Relaxed surfaces of KCdAuSe2 (Cmme)

Miller indices refer to the conventional cell with roughly a = 6.8 Å, b = 14.2 Å, c = 6.2 Å. A slab's termination, or an adsorbate's site, needn't be the most stable one. Unless it was free, the lattice is the bulk crystal's, which may come from another functional.

A (131) slab (16 Au, 16 Cd, 16 K and 32 Se atoms), relaxed in r2SCAN+rVV10 with the first 34 atoms held:
80
Lattice="9.7882 0 0 -2.633 17.407 0 0 0 28.4218" pbc="T T F"
Se 0.719 7.388 12.101
Se -0.597 16.091 12.101
Se 1.131 3.275 12.326
Se -0.185 11.979 12.326
K 8.724 0.233 12.524
K 7.408 8.937 12.524
Au 3.414 2.494 12.603
Au 2.097 11.197 12.603
K 7.892 4.754 12.683
K 6.575 13.458 12.683
Se 5.696 1.712 12.881
Se 4.38 10.415 12.881
Se 4.792 6.303 13.106
Se 3.475 15.007 13.106
Cd 2.206 5.525 13.407
Cd 0.889 14.229 13.407
Au 0.997 8.557 14.211
Au -0.319 17.26 14.211
Cd 1.106 2.885 15.015
Cd -0.211 11.588 15.015
Se 8.308 2.107 15.316
Se 6.991 10.81 15.316
Se 7.403 6.698 15.541
Se 6.087 15.402 15.541
K 5.208 3.656 15.739
K 3.891 12.359 15.739
Au -0.103 5.916 15.819
Au -1.419 14.62 15.819
K 4.375 8.177 15.898
K 3.059 16.88 15.898
Se 2.18 5.135 16.096
Se 0.863 13.838 16.096
Se 2.592 1.022 16.321
Se 1.275 9.726 16.321
Se 4.192 3.976 8.849
Se 2.813 12.644 8.871
Cd 6.435 5.356 8.959
Cd 5.247 13.764 8.957
Se 3.267 8.587 9.142
Se 1.982 17.29 9.162
Au 8.483 1.1 9.287
Au 5.644 8.096 9.274
Se 6.643 16.136 9.293
Au 4.174 16.274 9.258
K 1.207 5.66 9.411
Se 7.95 7.382 9.498
K -0.193 14.204 9.491
Se 8.258 3.472 9.625
K 0.302 10.045 9.621
K 1.924 1.425 9.709
Se 6.895 11.952 9.656
Cd 5.808 2.172 10.124
Cd 4.52 10.82 10.091
Au 3.084 13.785 11.018
Au 4.407 5.028 11.057
Cd 3.326 8.187 11.774
Cd 2.002 16.876 11.805
Cd -0.015 0.223 16.648
Cd -1.324 8.94 16.617
Au 8.692 3.382 17.364
Au 7.383 12.032 17.403
Cd 7.291 6.238 18.298
Cd 5.946 14.996 18.331
K 1.387 6.985 18.712
Se 4.841 4.938 18.797
Se 3.572 13.865 18.765
K 0.376 15.772 18.801
Se 5.149 1.028 18.923
K 0.871 11.613 18.93
K 2.104 2.75 19.011
Au 7.455 0.314 19.147
Au 4.616 7.31 19.134
Se 3.823 9.681 19.128
Au 6.292 9.543 19.164
Se 8.485 8.527 19.26
Se -2.589 17.23 19.28
Cd 6.665 3.054 19.463
Cd 5.219 12.053 19.465
Se 8.907 4.434 19.573
Se 7.653 13.173 19.551
